Relaxed surfaces of Cs3Ir6SiGe5 (Imm2)

Miller indices refer to the conventional cell with roughly a = 4.1 Å, b = 12.3 Å, c = 14.7 Å. A slab's termination, or an adsorbate's site, needn't be the most stable one. Unless it was free, the lattice is the bulk crystal's, which may come from another functional.

A (001) slab (12 Cs, 20 Ge, 24 Ir and 4 Si atoms), relaxed in r2SCAN with the first 18 atoms held:
60
Lattice="8.2351 0 0 4.1176 12.3429 0 0 0 31.1358" pbc="T T F"
Si 0 0 12.926
Si 4.118 0 12.926
Ge 4.118 4.136 13.252
Ge 8.235 4.136 13.252
Ge 4.118 8.207 13.252
Ge 8.235 8.207 13.252
Cs 2.059 2.025 15.536
Cs 6.176 2.025 15.536
Cs 6.176 10.318 15.536
Cs 10.294 10.318 15.536
Cs 2.059 6.171 15.599
Cs 6.176 6.171 15.599
Ge 0 0 17.935
Ge 4.118 0 17.935
Ge 4.118 4.064 17.951
Ge 8.235 4.064 17.951
Ge 4.118 8.279 17.951
Ge 8.235 8.279 17.951
Cs 0 0 8.541
Cs 4.118 4.167 8.507
Cs 8.235 8.176 8.507
Ge 2.06 2.108 10.594
Ge 6.175 2.108 10.594
Ge 2.059 6.171 10.588
Ge 6.176 6.171 10.588
Ge 6.178 10.235 10.594
Ge 10.293 10.235 10.594
Ir 2.06 0 11.861
Ir 6.175 0 11.861
Ir 4.118 2.072 11.909
Ir 8.235 2.075 11.909
Ir 2.057 4.129 11.932
Ir 6.178 4.129 11.932
Ir 4.118 6.173 11.911
Ir 8.235 6.17 11.911
Ir 6.175 8.214 11.932
Ir 10.296 8.214 11.932
Ir 4.118 10.268 11.909
Ir 8.235 10.271 11.909
Ir 4.118 6.17 19.204
Ir 8.235 6.173 19.204
Ir 2.057 0 19.263
Ir 6.178 0 19.263
Ir 4.118 2.042 19.287
Ir 8.235 2.04 19.287
Ir 2.06 4.093 19.26
Ir 6.176 4.093 19.26
Ir 6.177 8.25 19.26
Ir 10.293 8.25 19.26
Ir 4.118 10.303 19.287
Ir 8.235 10.301 19.287
Si 2.059 6.171 20.265
Si 6.176 6.171 20.265
Ge 2.059 2.031 20.616
Ge 6.176 2.031 20.616
Ge 6.177 10.312 20.616
Ge 10.293 10.312 20.616
Cs 8.235 4.184 22.553
Cs 4.118 8.159 22.553
Cs 4.118 0 22.705

A (001) slab (6 Cs, 10 Ge, 12 Ir and 2 Si atoms), relaxed in r2SCAN with the first 12 atoms held:
30
Lattice="4.1176 0 0 0 12.3429 0 0 0 28.7888" pbc="T T F"
Ir 2.059 0 11.863
Ir 0 2.074 11.911
Ir 2.059 4.13 11.932
Ir 0 6.171 11.911
Ir 2.059 8.213 11.932
Ir 0 10.269 11.911
Si 0 0 12.926
Ge 0 4.136 13.252
Ge 0 8.207 13.252
Cs 2.059 2.025 15.536
Cs 2.059 10.318 15.536
Cs 2.059 6.171 15.599
Cs 0 4.138 8.535
Cs 0 8.204 8.535
Cs 0 0 8.576
Ge 2.059 2.108 10.565
Ge 2.059 6.171 10.569
Ge 2.059 10.235 10.565
Ge 0 0 18.013
Ge 0 4.065 17.954
Ge 0 8.278 17.954
Ir 0 6.171 19.206
Ir 2.059 0 19.291
Ir 0 2.055 19.29
Ir 2.059 4.081 19.253
Ir 2.059 8.262 19.253
Ir 0 10.288 19.29
Si 2.059 6.171 20.187
Ge 2.059 2.041 20.607
Ge 2.059 10.301 20.607
